Relaxed crystal structures

LiAlH4 (P21/c), relaxed in r2SCAN:
{"group": "P2_1/c", "cell": {"a": 5.129, "b": 4.25, "c": 5.05, "beta": 112.88}, "sites": [["Li", "2a", 0, 0, 0], ["Al", "2d", 0.5, 0, 0.5], ["H", "4e", 0.1842, 0.1737, 0.3752], ["H", "4e", 0.3707, 0.7232, 0.6813]]}

MgNiH4 (I4/mcm), relaxed in r2SCAN:
{"group": "I4/mcm", "cell": {"a": 4.69, "c": 8.278}, "sites": [["Mg", "4a", 0, 0, 0.25], ["Ni", "4d", 0, 0.5, 0], ["H", "16l", 0.1675, 0.6675, 0.1255]]}

NaCoH4 (P4/mmm), relaxed in r2SCAN:
{"group": "P4/mmm", "cell": {"a": 3.114, "c": 4.963}, "sites": [["Na", "1d", 0.5, 0.5, 0.5], ["Co", "1a", 0, 0, 0], ["H", "2f", 0, 0.5, 0], ["H", "2g", 0, 0, 0.3072]]}

BeBH4 (C2/m), relaxed in r2SCAN:
{"group": "C2/m", "cell": {"a": 8.415, "b": 5.771, "c": 7.021, "beta": 136.67}, "sites": [["Be", "4i", 0.9829, 0, 0.1242], ["B", "4i", 0.9249, 0, 0.3304], ["H", "4i", 0.1867, 0, 0.1786], ["H", "8j", 0.9887, 0.1738, 0.2859], ["H", "4i", 0.7158, 0, 0.1505]]}

NaGaH4 (P21/c), relaxed in r2SCAN:
{"group": "P2_1/c", "cell": {"a": 4.996, "b": 4.834, "c": 5.114, "beta": 101.11}, "sites": [["Na", "2a", 0, 0, 0], ["Ga", "2d", 0.5, 0, 0.5], ["H", "4e", 0.1923, 0.1217, 0.4208], ["H", "4e", 0.3962, 0.7871, 0.7626]]}

NaAlH4 (P21/c), relaxed in r2SCAN:
{"group": "P2_1/c", "cell": {"a": 5.29, "b": 4.617, "c": 5.053, "beta": 102.49}, "sites": [["Na", "2a", 0, 0, 0], ["Al", "2d", 0.5, 0, 0.5], ["H", "4e", 0.1991, 0.1209, 0.4144], ["H", "4e", 0.4038, 0.7795, 0.7525]]}

LiAlH4 (Pbcn), relaxed in r2SCAN:
{"group": "Pbcn", "cell": {"a": 4.048, "b": 10.81, "c": 4.41}, "sites": [["Li", "4c", 0, 0.4382, 0.25], ["Al", "4c", 0, 0.1781, 0.25], ["H", "8d", 0.2296, 0.3008, 0.4261], ["H", "8d", 0.2395, 0.0731, 0.4128]]}

LiAlH4 (Pbcn), relaxed in r2SCAN:
{"group": "Pbcn", "cell": {"a": 4.179, "b": 5.068, "c": 9.524}, "sites": [["Li", "4c", 0, 0.7052, 0.25], ["Al", "4a", 0, 0, 0], ["H", "8d", 0.1998, -0.0097, 0.151], ["H", "8d", 0.7415, 0.2461, 0.0702]]}
